Relaxed structures: P-42m AgIn5Se8(001) on F-43m AlAs(110)

2 cells of AgIn5Se8(001) on 3 of AlAs(110), with [100] along [001]; the film is strained by +3.5% and −2.4% in the plane and −0.2% along its normal. The learned potential PET-MAD placed the film on the substrate, for up to three pairs of terminations. DFT then relaxed up to 6 Å on each side of the interface, with the rest of the substrate held and the rest of the film rigid, and the same atoms of each slab alone.

The interface (4 Ag, 27 Al, 27 As, 20 In and 32 Se atoms), relaxed in r2SCAN+rVV10:
110
Lattice="0 5.6672 0 -12.0219 0 0 0 0 53.76" pbc="T T F"
As -10.022 4.08 6.609
As -6.015 4.08 6.609
As -2.008 4.08 6.609
Al -8.018 5.238 7.288
Al -4.011 5.238 7.288
Al -0.003 5.238 7.288
Al -10.018 2.849 8.731
Al -6.01 2.849 8.731
Al -2.003 2.849 8.731
As -8.015 1.425 8.844
As -4.008 1.425 8.844
As -0.001 1.425 8.844
As -10.017 4.222 10.807
As -6.01 4.222 10.807
As -2.003 4.222 10.807
Al -12.02 5.653 10.847
Al -8.013 5.653 10.847
Al -4.006 5.653 10.847
As -8.015 1.417 12.83
As -4.007 1.417 12.83
As 0 1.417 12.83
Al -10.018 2.834 12.83
Al -6.011 2.834 12.83
Al -2.004 2.834 12.83
Al -8.015 0 14.833
Al -4.007 0 14.833
Al 0 0 14.833
As -10.018 4.25 14.833
As -6.011 4.25 14.833
As -2.004 4.25 14.833
As -8.015 1.417 16.837
As -4.007 1.417 16.837
As 0 1.417 16.837
Al -10.018 2.834 16.837
Al -6.011 2.834 16.837
Al -2.004 2.834 16.837
Al -12.014 0.002 18.835
As -1.992 4.233 18.849
Al -4.002 5.645 18.812
Al -8.028 5.659 18.829
As -10.024 4.224 18.869
As -6.017 4.233 18.851
As -8.03 1.44 20.838
As -3.992 1.429 20.806
As -12.02 1.422 20.86
Al -6.003 2.821 20.883
Al -1.998 2.859 20.909
Al -10.029 2.876 20.961
Al -8.075 5.306 22.446
Al -3.945 5.277 22.38
Al -0.012 5.258 22.46
As -6.003 4.153 22.941
As -2.012 4.039 23.059
As -10.028 4.083 23.115
Ag -5.674 3.403 25.43
Se -3.94 1.765 26.233
Se -10.191 2.015 26.21
Se -1.074 4.896 26.24
Se -7.378 5.107 26.324
In -8.746 3.409 27.738
In -2.557 3.452 27.687
In -11.625 0.618 27.78
In -5.638 0.616 27.825
Se -7.037 2.211 29.418
Se -1.021 2.171 29.437
Se -4.232 4.672 29.393
Se -10.281 4.715 29.472
In -8.638 0.6 30.739
In -2.627 0.6 30.739
Se -10.253 2.176 32.051
Se -4.242 2.176 32.051
Se -7.013 4.698 32.051
Se -1.002 4.698 32.051
In -11.639 0.603 33.703
In -5.628 0.603 33.703
In -8.636 3.437 33.746
In -2.625 3.437 33.746
Se -7.256 1.867 35.234
Se -1.245 1.867 35.234
Se -10.004 5.016 35.234
Se -3.993 5.016 35.234
Ag -11.636 3.443 36.594
Ag -5.625 3.443 36.594
Se -10.016 1.863 37.965
Se -4.005 1.863 37.965
Se -7.263 5.009 37.96
Se -1.252 5.009 37.96
In -8.639 3.438 39.449
In -2.628 3.438 39.449
In -11.645 0.601 39.492
In -5.634 0.601 39.492
Se -7.018 2.174 41.145
Se -1.007 2.174 41.145
Se -10.261 4.695 41.146
Se -4.25 4.695 41.146
In -8.638 0.6 42.452
In -2.627 0.6 42.452
Se -4.262 2.135 43.763
Se -10.239 2.198 43.779
Se -6.996 4.738 43.764
Se -1.026 4.67 43.781
In -11.643 0.602 45.376
In -5.627 0.602 45.494
In -8.533 3.411 45.467
In -2.732 3.456 45.471
Se -1.377 1.735 46.94
Se -9.882 5.134 46.934
Se -7.115 2.01 47.002
Se -4.143 4.859 47.008
Ag -11.643 3.437 47.141

The strained slab of P-42m AgIn5Se8(001) alone (4 Ag, 20 In and 32 Se atoms), relaxed in r2SCAN+rVV10:
56
Lattice="0 5.6672 0 -12.0219 0 0 0 0 34.56" pbc="T T F"
Ag -5.632 3.436 6.743
Se -3.874 1.736 6.939
Se -10.155 2.016 6.866
Se -1.116 4.868 6.871
Se -7.389 5.141 6.936
In -11.642 0.607 8.375
In -8.739 3.417 8.4
In -2.524 3.458 8.405
In -5.632 0.605 8.496
Se -0.99 2.133 10.11
Se -7.039 2.201 10.093
Se -10.279 4.739 10.107
Se -4.232 4.67 10.093
In -8.639 0.599 11.415
In -2.628 0.599 11.415
Se -10.255 2.175 12.727
Se -4.244 2.175 12.727
Se -7.014 4.697 12.727
Se -1.003 4.697 12.727
In -11.641 0.602 14.379
In -5.63 0.602 14.379
In -8.638 3.436 14.422
In -2.627 3.436 14.422
Se -7.258 1.866 15.91
Se -1.247 1.866 15.91
Se -10.005 5.014 15.911
Se -3.994 5.014 15.911
Ag -11.638 3.442 17.27
Ag -5.627 3.442 17.27
Se -10.018 1.861 18.641
Se -4.007 1.861 18.641
Se -7.265 5.008 18.636
Se -1.254 5.008 18.636
In -8.64 3.436 20.125
In -2.629 3.436 20.125
In -11.647 0.6 20.168
In -5.636 0.6 20.168
Se -7.02 2.173 21.822
Se -1.009 2.173 21.822
Se -10.263 4.694 21.822
Se -4.252 4.694 21.822
In -8.639 0.599 23.128
In -2.628 0.599 23.128
Se -4.264 2.134 24.439
Se -6.997 4.737 24.44
Se -10.241 2.197 24.455
Se -1.027 4.669 24.457
In -11.645 0.601 26.053
In -8.534 3.41 26.143
In -2.733 3.455 26.147
In -5.629 0.601 26.17
Se -1.379 1.734 27.616
Se -9.884 5.133 27.61
Se -7.117 2.008 27.679
Se -4.144 4.858 27.684
Ag -11.645 3.435 27.817
